Relaxed structures from a DFT study of an adatom of H on free-standing monolayer SnSe (puckered)

They can include metastable forms and reference structures, such as a clean host or a free molecule. Learned potentials proposed many of the starting structures, and made any amorphous part.

A slab (HSe50Sn50, charge +1), relaxed in HSE06:
101
Lattice="20.9809 0 0 0 22.5508 0 0 0 19" pbc="T T F"
Sn 20.961 22.477 7.719
Sn 8.395 0.029 7.837
Sn 12.587 0.029 7.824
Sn 12.581 4.54 7.807
Sn 8.412 4.554 7.827
Sn 16.752 4.581 7.791
Sn 8.387 9.041 7.808
Sn -0.002 9.057 7.826
Sn 4.196 9.051 7.832
Sn 12.581 9.066 7.799
Sn 16.779 9.061 7.808
Sn 0.005 13.539 7.818
Sn 16.783 13.55 7.816
Sn 4.197 13.55 7.827
Sn 8.383 13.559 7.821
Sn 12.57 13.552 7.811
Sn 0.004 18.03 7.835
Sn 16.772 18.031 7.819
Sn 4.199 18.057 7.836
Sn 8.384 18.091 7.843
Sn 12.584 18.084 7.834
Sn 4.202 0.114 7.913
Sn 16.776 0.082 7.869
Sn 4.201 4.544 7.855
Sn 0.004 4.592 7.9
Se 10.493 2.665 8.042
Se 14.679 2.669 8.029
Se 6.28 7.151 8.033
Se 10.488 7.186 8.006
Se 14.676 7.193 8.014
Se 18.877 7.183 8.035
Se 2.102 11.672 8.033
Se 6.3 11.686 8.03
Se 10.47 11.675 8.023
Se 14.669 11.692 8.009
Se 18.885 11.675 8.025
Se 2.106 16.184 8.047
Se 10.483 16.228 8.037
Se 14.683 16.187 8.043
Se 18.879 16.177 8.034
Se 10.489 20.698 8.04
Se 14.711 20.734 8.046
Se 6.308 2.682 8.065
Se 18.861 2.739 8.068
Se 2.103 7.179 8.052
Se 6.282 16.206 8.056
Se 2.09 20.733 8.063
Se 18.886 20.705 8.085
Se 6.262 20.75 8.078
Se 2.075 2.684 8.234
Se 0.028 0.772 10.368
Se 8.424 0.403 10.51
Se 12.588 0.399 10.497
Se 16.772 0.473 10.532
Se 4.204 4.944 10.528
Se 12.585 4.942 10.474
Se 8.42 4.952 10.496
Se 16.762 4.954 10.469
Se -0.002 9.421 10.498
Se 4.203 9.439 10.5
Se 8.378 9.409 10.483
Se 12.584 9.435 10.474
Se 16.769 9.449 10.476
Se 0 13.921 10.49
Se 4.202 13.917 10.499
Se 8.395 13.948 10.492
Se 12.565 13.931 10.483
Se 16.776 13.914 10.489
Se 0.001 18.402 10.51
Se 16.776 18.429 10.502
Se 4.18 18.466 10.515
Se 8.382 18.46 10.513
Se 12.604 18.464 10.504
Se 4.253 0.493 10.589
Se 20.961 4.986 10.558
Sn 6.399 2.317 10.737
Sn 10.512 2.285 10.709
Sn 14.643 2.31 10.703
Sn 18.672 2.528 10.729
Sn 10.512 6.83 10.68
Sn 14.64 6.838 10.68
Sn 2.079 6.865 10.723
Sn 6.377 6.851 10.698
Sn 18.863 6.863 10.709
Sn 2.102 11.306 10.703
Sn 6.292 11.31 10.699
Sn 10.484 11.293 10.689
Sn 14.68 11.321 10.68
Sn 18.872 11.307 10.694
Sn 2.099 15.781 10.715
Sn 6.298 15.794 10.719
Sn 10.482 15.823 10.702
Sn 14.667 15.774 10.708
Sn 18.883 15.777 10.704
Sn 18.835 20.195 10.726
Sn 2.119 20.273 10.712
Sn 6.314 20.341 10.738
Sn 10.494 20.327 10.711
Sn 14.665 20.351 10.709
Sn 2.434 2.576 10.895
H 20.562 22.251 11.281

A slab (HSe50Sn50, net moment 1 μB), relaxed in HSE06:
101
Lattice="20.9809 0 0 0 22.5508 0 0 0 19" pbc="T T F"
Se 18.882 2.683 7.165
Sn 16.805 4.508 7.155
Sn 20.961 4.508 7.156
Sn 4.183 0.033 7.333
Sn 8.392 0.018 7.336
Sn 12.601 0.033 7.333
Sn 16.814 0.068 7.32
Sn 20.952 0.068 7.32
Sn 4.194 4.529 7.282
Sn 8.392 4.543 7.311
Sn 12.59 4.529 7.282
Sn -0.001 9.051 7.29
Sn 4.187 9.056 7.328
Sn 8.392 9.055 7.326
Sn 12.597 9.056 7.328
Sn 16.785 9.052 7.29
Sn 0.001 13.572 7.344
Sn 16.783 13.572 7.344
Sn 4.197 13.571 7.359
Sn 8.392 13.568 7.377
Sn 12.587 13.571 7.359
Sn 0.002 18.077 7.355
Sn 4.194 18.085 7.373
Sn 8.392 18.094 7.378
Sn 12.59 18.085 7.373
Sn 16.782 18.077 7.355
Se 2.102 2.647 7.461
Se 14.683 2.647 7.46
Se 6.295 2.667 7.505
Se 10.489 2.667 7.505
Se 2.095 7.182 7.484
Se 6.291 7.182 7.498
Se 10.494 7.182 7.498
Se 14.689 7.182 7.484
Se 18.882 7.173 7.45
Se 2.102 11.698 7.529
Se 6.297 11.691 7.548
Se 10.487 11.692 7.548
Se 14.682 11.698 7.529
Se 18.883 11.7 7.518
Se 18.883 16.205 7.547
Se 6.291 20.703 7.549
Se 10.493 20.703 7.55
Se 18.883 20.716 7.534
Se 2.102 16.203 7.557
Se 6.29 16.216 7.57
Se 10.495 16.216 7.57
Se 14.682 16.204 7.557
Se 2.071 20.737 7.556
Se 14.713 20.737 7.556
Se 16.847 4.823 9.85
Se 20.918 4.823 9.85
Se 4.177 4.918 9.949
Se 12.608 4.918 9.949
Se 4.183 0.437 9.992
Se 8.392 0.426 9.997
Se 12.601 0.438 9.992
Se 16.836 0.496 9.996
Se 20.929 0.496 9.997
Se 8.392 4.931 9.975
Se 4.179 9.406 9.999
Se 8.392 9.409 9.999
Se 12.605 9.406 9.999
Se 16.792 9.413 9.959
Se 20.973 9.413 9.959
Se -0.002 13.939 10.012
Se 4.196 13.937 10.026
Se 8.392 13.945 10.044
Se 12.589 13.937 10.026
Se 16.786 13.938 10.012
Se 4.181 18.48 10.039
Se 8.392 18.474 10.044
Se 12.604 18.48 10.039
Se 16.787 18.461 10.019
Se 20.978 18.461 10.019
Sn 2.094 2.345 10.141
Sn 14.69 2.345 10.14
Sn 18.883 2.295 10.078
Sn 2.045 6.739 10.133
Sn 14.74 6.739 10.133
Sn 18.882 6.729 10.107
Sn 6.289 2.298 10.174
Sn 10.495 2.298 10.174
Sn 6.287 6.798 10.16
Sn 10.498 6.798 10.16
Sn 2.081 11.284 10.188
Sn 6.281 11.278 10.205
Sn 10.503 11.278 10.205
Sn 14.703 11.284 10.188
Sn 18.883 11.284 10.178
Sn 2.094 15.808 10.219
Sn 6.291 15.813 10.23
Sn 10.493 15.813 10.23
Sn 14.69 15.808 10.219
Sn 18.883 15.812 10.21
Sn 2.093 20.337 10.217
Sn 14.691 20.337 10.217
Sn 18.883 20.335 10.202
Sn 6.292 20.351 10.216
Sn 10.492 20.351 10.217
H 18.882 2.486 11.845

A slab (HSe50Sn50, charge -1), relaxed in r2SCAN+rVV10:
101
Lattice="20.8404 0 0 0 22.4615 0 0 0 19" pbc="T T F"
Se 18.756 2.536 6.949
Sn 16.762 4.397 6.943
Sn 20.749 4.398 6.947
Sn 4.132 0.017 7.014
Sn 8.335 0.031 7.009
Sn 12.541 0.015 7.012
Sn 16.767 0.146 7.034
Sn 20.749 0.146 7.037
Sn 4.14 4.503 6.987
Sn 8.337 4.525 6.984
Sn 12.533 4.5 6.983
Sn 4.149 9.017 6.968
Sn 8.337 9.006 6.972
Sn 12.523 9.017 6.966
Sn 16.681 8.986 6.96
Sn 20.831 8.985 6.962
Sn 4.168 13.525 6.977
Sn 8.336 13.541 6.976
Sn 12.504 13.525 6.976
Sn 16.676 13.531 6.981
Sn 20.837 13.531 6.981
Sn 0.006 18.047 7.016
Sn 4.152 18.047 7.003
Sn 8.336 18.018 7
Sn 12.521 18.049 7.002
Sn 16.668 18.049 7.017
Se 2.077 2.609 7.235
Se 14.595 2.608 7.236
Se 6.252 2.665 7.242
Se 10.421 2.664 7.241
Se 6.243 7.147 7.22
Se 10.43 7.148 7.22
Se 18.756 7.122 7.21
Se 2.089 7.155 7.204
Se 14.583 7.156 7.204
Se 2.079 11.661 7.218
Se 6.258 11.665 7.218
Se 10.414 11.666 7.218
Se 14.593 11.662 7.217
Se 18.757 11.664 7.218
Se 2.08 16.162 7.243
Se 6.245 16.158 7.236
Se 10.426 16.158 7.234
Se 14.593 16.163 7.241
Se 18.757 16.172 7.247
Se 2.068 20.647 7.294
Se 6.255 20.628 7.267
Se 10.416 20.628 7.265
Se 14.605 20.646 7.29
Se 18.757 20.654 7.263
Se 4.15 4.895 9.643
Se 8.337 4.927 9.645
Se 12.523 4.895 9.639
Se 16.676 4.856 9.62
Se 20.835 4.857 9.624
Se 4.17 9.413 9.629
Se 8.337 9.398 9.63
Se 12.503 9.414 9.626
Se 16.675 9.396 9.622
Se 20.837 9.396 9.624
Se -0.001 13.903 9.645
Se 4.163 13.897 9.639
Se 8.336 13.905 9.638
Se 12.509 13.897 9.638
Se 16.674 13.904 9.644
Se 0.016 0.33 9.72
Se 16.657 0.33 9.716
Se 4.166 0.428 9.677
Se 8.336 0.426 9.666
Se 12.507 0.426 9.675
Se 0.001 18.389 9.682
Se 4.177 18.376 9.667
Se 8.336 18.379 9.669
Se 12.495 18.377 9.667
Se 16.673 18.388 9.683
Sn 2.043 2.276 9.905
Sn 6.242 2.289 9.906
Sn 10.431 2.287 9.905
Sn 14.63 2.273 9.906
Sn 2.016 6.729 9.868
Sn 14.656 6.728 9.868
Sn 18.755 6.679 9.88
Sn 6.23 6.771 9.882
Sn 10.444 6.77 9.882
Sn 2.076 11.261 9.879
Sn 6.25 11.271 9.879
Sn 10.423 11.272 9.878
Sn 14.596 11.262 9.878
Sn 18.756 11.253 9.876
Sn 2.082 15.769 9.902
Sn 6.247 15.77 9.894
Sn 10.426 15.77 9.893
Sn 14.591 15.771 9.899
Sn 18.757 15.773 9.904
Sn 6.249 20.244 9.925
Sn 10.424 20.244 9.924
Sn 14.598 20.258 9.95
Sn 18.757 20.287 9.941
Sn 2.075 20.257 9.953
Sn 18.756 1.871 10.643
H 18.754 0.733 12.057

A slab (HSe50Sn50, charge -1), relaxed in r2SCAN+rVV10:
101
Lattice="20.8404 0 0 0 22.4615 0 0 0 19" pbc="T T F"
Sn 0.001 13.522 7.72
Sn 4.2 13.514 7.698
Sn 8.375 13.496 7.652
Sn 12.467 13.496 7.652
Sn 16.642 13.514 7.698
Sn 4.184 18.022 7.731
Sn 8.343 18.019 7.68
Sn 12.499 18.019 7.68
Sn 16.658 18.022 7.731
Sn 8.322 8.932 7.831
Sn 12.519 8.932 7.831
Sn 4.203 9.018 7.809
Sn 16.639 9.018 7.808
Sn 0.001 18.037 7.791
Sn 8.33 0.093 7.885
Sn 12.512 0.094 7.885
Sn 0.001 9.054 7.851
Se 10.421 11.596 7.95
Se 6.262 16.144 7.914
Se 10.421 16.135 7.884
Se 14.58 16.144 7.915
Sn 0.001 0.021 8.037
Sn 4.163 0.044 7.959
Sn 16.68 0.045 7.959
Sn 8.285 4.517 7.996
Sn 12.557 4.517 7.995
Se 2.095 11.665 7.99
Se 6.282 11.655 7.966
Se 14.56 11.655 7.966
Se 18.747 11.665 7.99
Se 2.091 16.156 7.972
Se 18.75 16.155 7.972
Se 6.271 20.645 8.035
Se 14.571 20.646 8.036
Se 10.421 20.702 8.038
Sn 0.001 4.533 8.126
Sn 4.047 4.481 8.149
Sn 16.795 4.482 8.149
Se 10.421 7.081 8.147
Se 10.421 2.679 8.209
Se 6.224 7.09 8.186
Se 14.617 7.091 8.186
Se 2.113 7.231 8.179
Se 18.729 7.231 8.178
Se 2.087 20.603 8.161
Se 18.755 20.603 8.161
Se 6.181 2.665 8.287
Se 14.661 2.666 8.287
Se 1.969 2.647 8.64
Se 18.873 2.647 8.64
Se 8.367 13.919 10.299
Se 12.475 13.918 10.298
Se 8.357 18.334 10.334
Se 12.485 18.334 10.334
Se 4.221 9.528 10.447
Se 16.621 9.528 10.446
Se 0.001 13.922 10.377
Se 4.2 13.918 10.352
Se 16.642 13.918 10.352
Se 4.23 18.309 10.399
Se 16.612 18.308 10.399
Se 8.349 9.445 10.457
Se 12.492 9.445 10.457
Se 0.001 9.543 10.493
Se 0.001 18.298 10.469
Se 4.247 0.194 10.615
Se 16.595 0.196 10.615
Se 8.345 0.377 10.568
Se 12.498 0.378 10.569
Se 8.326 4.915 10.65
Se 12.515 4.915 10.65
Sn 10.421 11.318 10.633
Sn 6.31 11.367 10.647
Sn 14.531 11.367 10.647
Sn 2.105 15.777 10.632
Sn 6.297 15.788 10.587
Sn 10.421 15.828 10.564
Sn 14.545 15.788 10.587
Sn 18.737 15.777 10.633
Se 0.001 0.012 10.742
Se 0.001 5.337 10.684
Sn 2.123 11.386 10.668
Sn 18.718 11.386 10.668
Sn 10.421 20.167 10.679
Sn 6.23 20.274 10.705
Sn 14.612 20.273 10.705
Se 4.121 5 10.766
Se 16.721 5.001 10.765
Sn 10.42 6.774 10.827
Sn 2.127 20.133 10.808
Sn 18.715 20.132 10.808
Sn 6.195 2.142 10.921
Sn 14.647 2.143 10.921
Sn 10.421 2.255 10.854
Sn 6.235 6.799 10.871
Sn 14.607 6.799 10.871
Sn 2.127 7.035 10.872
Sn 18.715 7.035 10.872
Sn 1.799 2.093 11.262
Sn 19.043 2.093 11.262
H 0.001 2.824 11.348

A slab (HSe50Sn50, charge -1), relaxed in HSE06:
101
Lattice="20.9809 0 0 0 22.5508 0 0 0 19" pbc="T T F"
Sn 8.429 13.538 7.675
Sn 12.551 13.537 7.675
Sn 0 13.563 7.738
Sn 4.227 13.556 7.719
Sn 16.753 13.554 7.718
Sn 8.399 18.074 7.706
Sn 12.582 18.072 7.704
Sn 4.232 9.044 7.827
Sn 8.38 8.958 7.846
Sn 12.599 8.958 7.846
Sn 16.747 9.044 7.827
Se 10.491 16.18 7.836
Sn 0 18.092 7.814
Sn 4.212 18.079 7.759
Sn 16.768 18.078 7.757
Sn 8.387 0.072 7.904
Sn 12.591 0.073 7.904
Sn 0 9.081 7.864
Se 10.49 11.631 7.905
Se 2.107 11.698 7.938
Se 6.322 11.687 7.915
Se 14.658 11.686 7.915
Se 18.873 11.697 7.938
Se 2.105 16.206 7.924
Se 6.3 16.194 7.869
Se 14.68 16.192 7.868
Se 18.875 16.205 7.924
Sn 4.199 0.027 7.988
Sn 16.78 0.027 7.985
Sn 8.339 4.517 8.011
Sn 12.638 4.518 8.01
Se 6.314 20.71 7.994
Se 14.666 20.71 7.993
Se 10.49 20.763 7.991
Sn -0.001 -0.002 8.056
Sn -0.001 4.56 8.127
Se 6.269 7.107 8.137
Se 10.489 7.094 8.098
Se 14.709 7.107 8.138
Se 2.127 7.247 8.121
Se 18.852 7.247 8.121
Se 2.1 20.671 8.108
Se 18.88 20.671 8.109
Se 6.221 2.657 8.241
Se 10.489 2.67 8.158
Se 14.757 2.658 8.24
Sn 4.077 4.49 8.163
Sn 16.9 4.492 8.161
Se 1.973 2.654 8.593
Se 19.003 2.655 8.589
Se 8.419 13.955 10.322
Se 12.561 13.954 10.322
Se 0 13.96 10.396
Se 4.226 13.954 10.373
Se 16.755 13.954 10.373
Se 4.255 18.365 10.427
Se 8.42 18.376 10.359
Se 12.562 18.378 10.359
Se 16.724 18.363 10.425
Se 8.406 9.47 10.472
Se 12.573 9.47 10.472
Se -0.001 9.566 10.506
Se 4.247 9.552 10.464
Se 16.732 9.552 10.464
Sn 6.339 15.832 10.539
Sn 14.641 15.83 10.538
Sn 10.49 15.875 10.514
Se 0 18.351 10.49
Se 4.296 0.163 10.641
Se 16.682 0.165 10.639
Se 8.404 0.358 10.586
Se 12.575 0.358 10.585
Sn 10.489 11.347 10.586
Sn 2.136 11.416 10.614
Sn 6.35 11.395 10.594
Sn 14.629 11.395 10.594
Sn 18.844 11.416 10.614
Sn 2.117 15.823 10.583
Sn 18.863 15.823 10.583
Sn 10.49 20.225 10.633
Se 8.385 4.92 10.662
Se 12.594 4.92 10.661
Se 0 5.36 10.684
Sn 6.27 20.345 10.663
Sn 14.708 20.341 10.661
Se -0.002 0.002 10.761
Sn 10.489 2.251 10.803
Se 4.155 5.019 10.773
Se 16.823 5.019 10.772
Sn 6.279 6.814 10.822
Sn 10.489 6.785 10.777
Sn 14.699 6.814 10.822
Sn 2.139 7.056 10.815
Sn 18.84 7.055 10.815
Sn 2.142 20.197 10.752
Sn 18.836 20.195 10.752
Sn 6.243 2.13 10.876
Sn 14.734 2.132 10.875
Sn 1.789 2.096 11.213
Sn 19.177 2.088 11.208
H 20.976 2.841 11.325

A slab (HSe50Sn50, charge -1), relaxed in HSE06:
101
Lattice="20.9809 0 0 0 22.5508 0 0 0 19" pbc="T T F"
Se 18.883 2.555 6.926
Sn 16.88 4.41 6.947
Sn 20.885 4.41 6.947
Sn 4.159 0.011 7.033
Sn 8.393 0.023 7.026
Sn 12.626 0.011 7.033
Sn 4.166 4.51 6.998
Sn 8.393 4.537 6.998
Sn 12.619 4.509 6.998
Sn 4.177 9.046 6.971
Sn 8.393 9.031 6.977
Sn 12.608 9.047 6.972
Sn 16.792 9.015 6.964
Sn 20.973 9.015 6.964
Sn 4.197 13.572 6.985
Sn 8.392 13.59 6.984
Sn 12.588 13.573 6.985
Sn 16.789 13.58 6.991
Sn 20.977 13.58 6.991
Sn 0.005 18.115 7.04
Sn 4.181 18.115 7.021
Sn 8.392 18.083 7.015
Sn 12.604 18.115 7.021
Sn 16.781 18.116 7.04
Sn 16.882 0.142 7.065
Sn 20.885 0.142 7.065
Se 2.104 7.18 7.149
Se 14.68 7.18 7.15
Se 2.089 2.607 7.186
Se 14.696 2.607 7.186
Se 6.294 2.667 7.189
Se 10.491 2.667 7.19
Se 18.883 7.144 7.151
Se 6.284 7.166 7.16
Se 10.501 7.166 7.16
Se 2.092 11.702 7.157
Se 6.3 11.705 7.156
Se 10.485 11.705 7.156
Se 14.692 11.703 7.157
Se 18.883 11.706 7.159
Se 2.093 16.222 7.19
Se 6.288 16.215 7.177
Se 10.497 16.214 7.177
Se 14.692 16.222 7.19
Se 18.883 16.23 7.197
Se 2.083 20.721 7.246
Se 6.298 20.701 7.216
Se 10.487 20.701 7.217
Se 14.702 20.721 7.246
Se 18.883 20.73 7.233
Se 16.788 4.882 9.621
Se 20.978 4.882 9.621
Se 4.199 9.445 9.63
Se 8.393 9.426 9.632
Se 12.586 9.446 9.63
Se 16.788 9.426 9.625
Se 20.978 9.426 9.625
Se 4.192 13.94 9.647
Se 8.392 13.95 9.645
Se 12.593 13.941 9.647
Se 0.025 0.317 9.746
Se 16.76 0.316 9.745
Se 4.194 0.424 9.694
Se 8.392 0.423 9.682
Se 12.591 0.423 9.695
Se 4.177 4.909 9.652
Se 8.393 4.941 9.657
Se 12.608 4.909 9.652
Se -0.001 13.95 9.654
Se 16.786 13.95 9.654
Se 4.21 18.437 9.684
Se 8.392 18.439 9.686
Se 12.575 18.437 9.684
Se 0.001 18.452 9.705
Se 16.785 18.452 9.705
Sn 18.882 6.711 9.82
Sn 2.028 6.754 9.813
Sn 6.271 6.794 9.822
Sn 10.514 6.794 9.822
Sn 14.757 6.754 9.814
Sn 2.091 11.299 9.816
Sn 6.292 11.309 9.815
Sn 10.492 11.31 9.815
Sn 14.694 11.3 9.816
Sn 18.883 11.291 9.816
Sn 2.098 15.822 9.847
Sn 6.289 15.823 9.834
Sn 10.496 15.823 9.834
Sn 14.687 15.822 9.847
Sn 2.062 2.281 9.854
Sn 6.285 2.295 9.853
Sn 10.5 2.294 9.853
Sn 14.723 2.281 9.855
Sn 18.883 15.827 9.851
Sn 2.092 20.329 9.904
Sn 6.293 20.315 9.873
Sn 10.492 20.315 9.873
Sn 14.693 20.329 9.904
Sn 18.883 20.358 9.907
Sn 18.883 1.847 10.662
H 18.883 0.713 12.074

A slab (HSe50Sn50, charge -2, net moment 1 μB), relaxed in r2SCAN+rVV10:
101
Lattice="20.8404 0 0 0 22.4615 0 0 0 19" pbc="T T F"
Sn 4.177 13.524 7.718
Sn 8.364 13.488 7.654
Sn 12.48 13.488 7.655
Sn 16.666 13.524 7.719
Sn 8.328 18.019 7.695
Sn 12.515 18.019 7.695
Sn 8.306 8.921 7.837
Sn 12.539 8.922 7.838
Sn 4.178 9.028 7.834
Sn 16.665 9.028 7.835
Sn 0.001 13.546 7.75
Sn 4.165 18.037 7.764
Sn 16.678 18.039 7.766
Sn 0.001 18.058 7.834
Sn 8.315 0.094 7.91
Sn 12.527 0.093 7.91
Sn 0.001 9.071 7.887
Se 10.422 11.589 7.928
Se 6.253 16.137 7.905
Se 10.422 16.136 7.865
Se 14.591 16.138 7.906
Sn 4.139 0.064 8.012
Sn 16.702 0.064 8.012
Sn 8.273 4.512 8.016
Sn 12.569 4.511 8.016
Se 2.09 11.642 7.992
Se 6.272 11.644 7.952
Se 14.572 11.645 7.953
Se 18.753 11.643 7.994
Se 2.086 16.136 7.975
Se 18.757 16.137 7.977
Se 6.259 20.642 8.041
Se 14.584 20.641 8.042
Se 10.421 20.705 8.028
Sn 0.002 0.041 8.087
Se 10.422 7.077 8.13
Se 10.421 2.676 8.209
Sn 4.023 4.491 8.182
Sn 16.82 4.489 8.183
Sn 0.001 4.566 8.18
Se 6.212 7.077 8.184
Se 14.632 7.076 8.186
Se 2.104 7.207 8.197
Se 18.738 7.207 8.197
Se 2.085 20.585 8.181
Se 18.759 20.586 8.18
Se 6.173 2.657 8.293
Se 14.67 2.657 8.294
Se 1.964 2.625 8.657
Se 18.879 2.624 8.657
Se 8.375 13.894 10.298
Se 12.469 13.894 10.299
Se 8.367 18.311 10.348
Se 12.475 18.312 10.349
Se 0.002 13.917 10.406
Se 4.212 13.905 10.369
Se 16.631 13.906 10.371
Se 4.243 18.292 10.43
Se 16.601 18.293 10.432
Se 8.357 9.423 10.46
Se 12.487 9.423 10.461
Se 0.002 9.543 10.526
Se 4.232 9.521 10.469
Se 16.612 9.522 10.469
Sn 10.422 15.851 10.543
Se 0.002 18.289 10.511
Se 8.352 0.358 10.592
Se 12.489 0.357 10.591
Sn 10.422 11.334 10.61
Sn 6.336 11.377 10.632
Sn 14.508 11.376 10.633
Sn 2.122 15.771 10.634
Sn 6.325 15.797 10.574
Sn 14.519 15.798 10.575
Sn 18.722 15.771 10.636
Se 4.264 0.189 10.665
Se 16.577 0.187 10.665
Se 8.335 4.899 10.668
Se 12.508 4.899 10.668
Se 0.001 5.341 10.742
Sn 2.138 11.385 10.669
Sn 18.707 11.384 10.67
Sn 10.421 20.198 10.667
Sn 6.255 20.291 10.709
Sn 14.587 20.291 10.71
Se 4.128 4.992 10.797
Se 16.716 4.991 10.798
Sn 10.422 6.802 10.81
Sn 2.144 20.121 10.824
Sn 18.7 20.124 10.822
Se 0.002 22.459 10.789
Sn 6.224 2.164 10.927
Sn 14.618 2.161 10.928
Sn 10.421 2.287 10.855
Sn 6.252 6.807 10.867
Sn 14.591 6.806 10.868
Sn 2.142 7.034 10.89
Sn 18.7 7.033 10.89
Sn 1.805 2.085 11.275
Sn 19.043 2.087 11.276
H 0.004 2.817 11.346

A slab (HSe50Sn50, charge +1), relaxed in HSE06:
101
Lattice="20.9809 0 0 0 22.5508 0 0 0 19" pbc="T T F"
Sn 8.393 4.536 7.548
Sn 4.229 4.55 7.537
Sn 12.556 4.55 7.537
Sn 0.082 4.656 7.543
Sn 16.704 4.655 7.543
Sn 0.007 9.075 7.53
Sn 4.212 9.055 7.534
Sn 12.573 9.055 7.534
Sn 16.779 9.075 7.53
Sn 0.006 13.547 7.548
Sn 16.779 13.547 7.548
Sn 0.027 22.52 7.53
Sn 16.758 22.52 7.53
Sn 8.393 0.033 7.579
Sn 4.207 0.06 7.592
Sn 12.578 0.06 7.592
Sn 8.393 9.04 7.554
Sn 4.21 13.549 7.559
Sn 8.393 13.545 7.556
Sn 12.575 13.549 7.559
Sn 0.01 18.023 7.559
Sn 16.775 18.023 7.56
Sn 4.21 18.053 7.576
Sn 8.393 18.094 7.599
Sn 12.575 18.053 7.576
Se 2.093 2.699 7.74
Se 14.693 2.699 7.74
Se 18.883 2.754 7.741
Se 2.104 7.178 7.742
Se 6.291 7.162 7.746
Se 10.495 7.162 7.746
Se 14.682 7.178 7.742
Se 18.883 7.207 7.726
Se 18.883 11.672 7.747
Se 6.303 2.656 7.768
Se 10.483 2.656 7.768
Se 2.113 11.685 7.752
Se 6.31 11.668 7.76
Se 10.476 11.668 7.76
Se 14.672 11.685 7.752
Se 2.114 16.17 7.774
Se 6.304 16.212 7.798
Se 10.481 16.212 7.798
Se 14.671 16.17 7.775
Se 18.883 16.173 7.771
Se 2.092 20.714 7.811
Se 6.275 20.722 7.799
Se 10.511 20.722 7.799
Se 14.693 20.714 7.811
Se 18.883 20.688 7.776
Sn 18.883 1.907 10.121
Se 8.393 0.404 10.247
Se 16.79 0.43 10.243
Se 20.976 0.429 10.243
Se 4.184 4.907 10.212
Se 8.393 4.935 10.217
Se 12.601 4.907 10.212
Se 0.018 4.98 10.189
Se 16.767 4.98 10.189
Se 0.007 9.425 10.202
Se 4.204 9.426 10.201
Se 8.393 9.392 10.229
Se 12.582 9.426 10.202
Se 16.778 9.425 10.202
Se 0.005 13.909 10.221
Se 4.215 13.917 10.233
Se 8.393 13.925 10.228
Se 12.571 13.917 10.233
Se 16.781 13.909 10.221
Se 0.008 18.404 10.233
Se 16.778 18.405 10.233
Se 4.171 0.476 10.254
Se 12.614 0.476 10.254
Se 4.195 18.442 10.252
Se 12.59 18.442 10.253
Se 8.393 18.485 10.269
Sn 6.307 2.301 10.444
Sn 10.478 2.301 10.444
Sn 2.179 2.455 10.41
Sn 14.607 2.455 10.409
Sn 2.099 6.831 10.421
Sn 6.305 6.806 10.414
Sn 10.48 6.806 10.414
Sn 14.686 6.831 10.421
Sn 18.883 6.847 10.394
Sn 2.107 11.298 10.421
Sn 6.298 11.284 10.429
Sn 10.488 11.284 10.429
Sn 14.679 11.299 10.421
Sn 18.883 11.298 10.415
Sn 2.106 15.774 10.442
Sn 14.68 15.775 10.442
Sn 18.883 15.769 10.441
Sn 18.883 20.24 10.446
Sn 6.303 15.787 10.461
Sn 10.483 15.787 10.461
Sn 2.12 20.249 10.47
Sn 14.666 20.249 10.47
Sn 6.301 20.35 10.465
Sn 10.484 20.349 10.466
H 18.883 2.935 11.47

A slab (HSe50Sn50, net moment 1 μB), relaxed in HSE06:
101
Lattice="20.9809 0 0 0 22.5508 0 0 0 19" pbc="T T F"
Sn 8.432 13.544 7.661
Sn 12.552 13.543 7.661
Sn 0.001 13.564 7.72
Sn 4.229 13.559 7.7
Sn 16.755 13.558 7.699
Se 10.49 16.177 7.746
Sn 8.397 18.09 7.697
Sn 12.586 18.089 7.696
Se 6.301 16.199 7.815
Se 14.68 16.197 7.814
Sn -0.001 18.101 7.814
Sn 4.211 18.095 7.762
Sn 16.769 18.093 7.76
Sn 8.391 0.09 7.948
Sn 12.59 0.088 7.947
Sn 4.238 9.048 7.851
Sn 8.386 8.953 7.856
Sn 12.6 8.953 7.856
Sn 16.747 9.048 7.851
Sn 0.002 9.09 7.887
Se 10.491 11.627 7.86
Se 2.11 11.69 7.906
Se 6.322 11.68 7.864
Se 14.661 11.678 7.864
Se 18.874 11.69 7.906
Se 2.108 16.208 7.886
Se 18.874 16.207 7.885
Sn 4.204 0.039 8.028
Sn 16.776 0.037 8.022
Se 6.319 20.712 7.982
Se 14.661 20.709 7.981
Se 10.49 20.77 7.989
Sn -0.002 0.01 8.105
Sn 8.342 4.525 8.067
Sn 12.64 4.525 8.065
Se 6.272 7.097 8.146
Se 10.492 7.081 8.111
Se 14.712 7.097 8.145
Se 2.127 7.241 8.115
Se 18.857 7.241 8.115
Se 2.099 20.675 8.089
Se 18.881 20.673 8.088
Se 10.491 2.661 8.18
Sn 4.086 4.503 8.211
Sn 16.895 4.503 8.206
Sn 0 4.576 8.168
Se 6.221 2.652 8.265
Se 14.761 2.652 8.261
Se 1.976 2.648 8.594
Se 19.003 2.647 8.591
Se 8.422 13.95 10.327
Se 12.56 13.948 10.327
Se 4.233 13.95 10.369
Se 16.75 13.948 10.368
Se 0.001 13.956 10.389
Sn 10.492 15.894 10.421
Se 4.261 18.356 10.443
Se 8.429 18.355 10.369
Se 12.553 18.354 10.368
Se 16.719 18.355 10.442
Se 8.408 9.476 10.486
Se 12.575 9.475 10.486
Se 0.002 9.568 10.537
Se 4.251 9.554 10.496
Se 16.733 9.553 10.496
Sn 6.355 11.411 10.546
Sn 10.492 11.36 10.544
Sn 14.63 11.41 10.546
Sn 2.117 15.831 10.546
Sn 6.339 15.843 10.484
Sn 14.644 15.841 10.483
Sn 18.864 15.83 10.545
Se 0 18.34 10.501
Se 8.406 0.352 10.634
Se 12.577 0.353 10.633
Sn 2.139 11.431 10.588
Sn 18.845 11.431 10.587
Sn 10.491 20.22 10.633
Se 4.306 0.141 10.687
Se 16.679 0.144 10.682
Se 8.387 4.918 10.718
Se 12.597 4.917 10.716
Se 0.002 5.364 10.733
Sn 2.14 20.199 10.739
Sn 18.836 20.199 10.739
Sn 14.708 20.348 10.653
Sn 6.27 20.351 10.654
Sn 10.491 2.256 10.838
Se 4.155 5.026 10.822
Se 16.829 5.023 10.818
Sn 6.282 6.823 10.842
Sn 10.493 6.791 10.802
Sn 14.704 6.821 10.84
Sn 2.14 7.069 10.818
Sn 18.844 7.067 10.817
Se 20.978 22.538 10.811
Sn 6.248 2.13 10.912
Sn 14.735 2.131 10.908
Sn 1.79 2.097 11.228
Sn 19.176 2.092 11.225
H 20.975 2.838 11.339
